Relaxed surfaces of MoSr5O8 (Pnnm)

Miller indices refer to the conventional cell with roughly a = 6.0 Å, b = 10.2 Å, c = 7.0 Å. A slab's termination, or an adsorbate's site, needn't be the most stable one. Unless it was free, the lattice is the bulk crystal's, which may come from another functional.

A (010) slab (2 Mo, 16 O and 10 Sr atoms), relaxed in r2SCAN with the first 11 atoms held:
28
Lattice="5.948 0 0 0 6.9807 0 0 0 24.4773" pbc="T T F"
O 4.655 1.384 9.404
O 4.655 5.596 9.404
Mo 0 0 9.822
Sr 0 3.49 9.822
O 1.293 1.384 10.24
O 1.293 5.596 10.24
O 5.247 0 11.674
Sr 3.382 1.69 11.698
Sr 3.382 5.291 11.698
O 5.073 3.49 11.994
O 2.099 0 12.906
O 3.695 0 6.597
Sr 5.369 1.746 6.68
Sr 5.369 5.234 6.68
O 3.922 3.49 7.082
O 0.935 3.49 7.526
O 0.64 0 7.992
Sr 2.558 1.7 7.989
Sr 2.559 5.281 7.989
O 2.131 3.491 12.924
Sr 0.315 1.76 13.238
Sr 0.316 5.222 13.238
O 4.175 2.12 14.494
O 4.175 4.858 14.492
Mo 2.851 3.49 14.62
Sr 2.974 0 15.136
O 1.776 2.177 15.341
O 1.777 4.803 15.34

A (010) slab (2 Mo, 16 O and 10 Sr atoms), relaxed in r2SCAN with the first 8 atoms held:
28
Lattice="5.948 0 0 0 6.9807 0 0 0 24.4773" pbc="T T F"
O 3.695 0 6.617
Sr 5.369 1.746 6.7
Sr 5.369 5.234 6.7
O 3.922 3.49 7.101
O 0.935 3.49 7.546
O 0.64 0 8.012
Sr 2.558 1.7 8.009
Sr 2.559 5.281 8.009
O 4.641 1.349 9.43
O 4.64 5.626 9.425
Sr 5.861 3.488 9.757
Mo 0.002 6.978 9.875
O 1.269 1.389 10.277
O 1.271 5.583 10.262
Sr 3.362 1.641 11.695
Sr 3.347 5.326 11.669
O 5.24 6.969 11.718
O 4.992 3.492 11.938
O 2.131 3.48 12.937
O 2.106 6.961 13.089
Sr 0.316 1.763 13.265
Sr 0.302 5.189 13.286
O 4.181 2.086 14.477
Mo 2.867 3.472 14.634
O 4.211 4.812 14.586
Sr 2.998 6.959 15.236
O 1.783 4.784 15.344
O 1.812 2.176 15.397

A (010) slab (2 Mo, 16 O and 10 Sr atoms), relaxed in r2SCAN with the first 10 atoms held:
28
Lattice="5.948 0 0 0 6.9807 0 0 0 24.4773" pbc="T T F"
O 1.776 2.177 6.617
O 1.777 4.803 6.617
Sr 2.974 0 6.821
Mo 2.851 3.49 7.338
O 4.175 2.12 7.464
O 4.175 4.858 7.465
Sr 0.315 1.76 8.72
Sr 0.316 5.222 8.719
O 2.131 3.491 9.033
O 2.099 0 9.052
O 5.027 3.49 10.083
O 5.239 0 10.274
Sr 3.357 1.665 10.346
Sr 3.357 5.315 10.346
O 1.253 1.406 11.757
O 1.253 5.574 11.757
Mo 5.943 0 12.111
Sr 5.802 3.49 12.327
O 4.622 1.331 12.567
O 4.622 5.649 12.567
O 0.63 0 13.989
Sr 2.546 1.688 13.988
Sr 2.548 5.294 13.988
O 0.982 3.49 14.567
O 4.01 3.49 14.678
Sr 5.373 1.724 15.3
Sr 5.374 5.256 15.3
O 3.684 0 15.426

A (010) slab with H added as an adsorbate (1 H, 2 Mo, 16 O and 10 Sr atoms, net moment 1 μB), relaxed in r2SCAN with the first 10 atoms held:
29
Lattice="5.948 0 0 0 6.9807 0 0 0 24.4773" pbc="T T F"
O 1.776 2.177 6.617
O 1.777 4.803 6.617
Sr 2.974 0 6.821
Mo 2.851 3.49 7.338
O 4.175 2.12 7.464
O 4.175 4.858 7.465
Sr 0.315 1.76 8.72
Sr 0.316 5.222 8.719
O 2.131 3.491 9.033
O 2.099 0 9.052
O 5.018 3.48 10.057
Sr 3.362 5.333 10.328
O 5.233 6.979 10.324
Sr 3.376 1.66 10.403
O 1.377 5.506 11.779
O 1.319 1.405 11.862
Mo 0.06 0.002 12.169
Sr 5.924 3.517 12.195
O 4.638 1.438 12.738
O 4.739 5.661 12.766
Sr 2.559 1.749 14.013
Sr 2.581 5.271 13.962
O 0.817 6.977 14.212
O 0.977 3.511 14.501
O 3.92 3.544 15.042
Sr 5.42 1.789 15.172
Sr 5.489 5.207 15.309
O 3.706 0.008 15.73
H 3.151 0.002 16.513

A (010) slab with H added as an adsorbate (1 H, 2 Mo, 16 O and 10 Sr atoms, net moment 1 μB), relaxed in r2SCAN with the first 10 atoms held:
29
Lattice="5.948 0 0 0 6.9807 0 0 0 24.4773" pbc="T T F"
O 1.776 2.177 6.617
O 1.777 4.803 6.617
Sr 2.974 0 6.821
Mo 2.851 3.49 7.338
O 4.175 2.12 7.464
O 4.175 4.858 7.465
Sr 0.315 1.76 8.72
Sr 0.316 5.222 8.719
O 2.131 3.491 9.033
O 2.099 0 9.052
O 5.039 3.495 10.063
O 5.197 0.01 10.308
Sr 3.354 1.661 10.347
Sr 3.382 5.318 10.363
O 1.357 1.452 11.777
O 1.283 5.605 11.819
Sr 0.028 3.479 12.178
Mo 0.008 6.976 12.161
O 4.706 1.392 12.735
O 4.614 5.507 12.719
Sr 2.523 1.611 13.952
Sr 2.529 5.366 13.973
O 0.728 0.005 14.159
O 0.968 3.488 14.627
Sr 5.374 1.657 15.304
Sr 5.368 5.288 15.278
O 3.728 3.472 15.385
O 3.69 6.97 15.435
H 2.809 3.47 15.692

A (010) slab with H added as an adsorbate (1 H, 2 Mo, 16 O and 10 Sr atoms, net moment 1 μB), relaxed in r2SCAN with the first 10 atoms held:
29
Lattice="5.948 0 0 0 6.9807 0 0 0 24.4773" pbc="T T F"
O 1.776 2.177 6.617
O 1.777 4.803 6.617
Sr 2.974 0 6.821
Mo 2.851 3.49 7.338
O 4.175 2.12 7.464
O 4.175 4.858 7.465
Sr 0.315 1.76 8.72
Sr 0.316 5.222 8.719
O 2.131 3.491 9.033
O 2.099 0 9.052
O 5.041 3.48 10.094
O 5.212 0.004 10.273
Sr 3.353 5.33 10.325
Sr 3.364 1.664 10.38
O 1.344 5.475 11.786
O 1.284 1.4 11.854
Mo 0.005 6.975 12.145
Sr 5.88 3.508 12.212
O 4.603 1.452 12.679
O 4.672 5.636 12.653
Sr 2.573 5.393 13.922
Sr 2.557 1.584 13.97
O 0.68 6.955 14.159
O 1.095 3.496 15.002
O 3.809 3.539 14.977
Sr 5.283 1.692 15.246
H 2.029 3.514 15.341
Sr 5.314 5.313 15.439
O 3.67 6.977 15.46

A (010) slab with H added as an adsorbate (1 H, 2 Mo, 16 O and 10 Sr atoms, net moment 1 μB), relaxed in r2SCAN with the first 8 atoms held:
29
Lattice="5.948 0 0 0 6.9807 0 0 0 24.4773" pbc="T T F"
O 3.695 0 6.617
Sr 5.369 1.746 6.7
Sr 5.369 5.234 6.7
O 3.922 3.49 7.101
O 0.935 3.49 7.546
O 0.64 0 8.012
Sr 2.558 1.7 8.009
Sr 2.559 5.281 8.009
O 4.639 1.347 9.431
O 4.637 5.618 9.41
Sr 5.855 3.486 9.751
Mo 5.942 6.969 9.871
O 1.269 5.571 10.247
O 1.258 1.382 10.313
Sr 3.391 1.644 11.739
Sr 3.317 5.306 11.652
O 5.24 6.938 11.7
O 4.992 3.517 11.947
O 2.153 3.484 12.997
Sr 0.398 1.739 13.134
O 2.119 6.92 13.114
Sr 0.315 5.179 13.276
O 4.26 1.871 14.299
Mo 3.09 3.338 14.669
O 4.235 4.779 14.8
Sr 3.004 6.95 15.265
O 1.588 4.927 15.418
O 2.01 2.262 15.641
H 1.09 4.409 16.056

A (010) slab (2 Mo, 16 O and 10 Sr atoms), relaxed in r2SCAN with the first 8 atoms held:
28
Lattice="5.948 0 0 0 6.9807 0 0 0 24.4773" pbc="T T F"
O 3.695 0 6.617
Sr 5.369 1.746 6.7
Sr 5.369 5.234 6.7
O 3.922 3.49 7.101
O 0.935 3.49 7.546
O 0.64 0 8.012
Sr 2.558 1.7 8.009
Sr 2.559 5.281 8.009
O 4.635 1.338 9.432
O 4.632 5.616 9.403
Sr 5.841 3.485 9.735
Mo 5.935 6.96 9.872
O 1.272 5.573 10.239
O 1.236 1.384 10.339
Sr 3.323 5.299 11.659
O 5.226 6.909 11.701
Sr 3.373 1.651 11.778
O 5.002 3.549 11.918
Sr 0.346 1.72 13.052
O 2.17 3.404 13.094
O 2.105 6.924 13.149
Sr 0.363 5.13 13.352
O 4.181 1.943 14.185
Mo 3.042 3.442 14.805
O 4.407 4.672 14.904
O 1.852 4.774 15.273
Sr 3.107 6.94 15.273
O 2.441 2.294 16.02
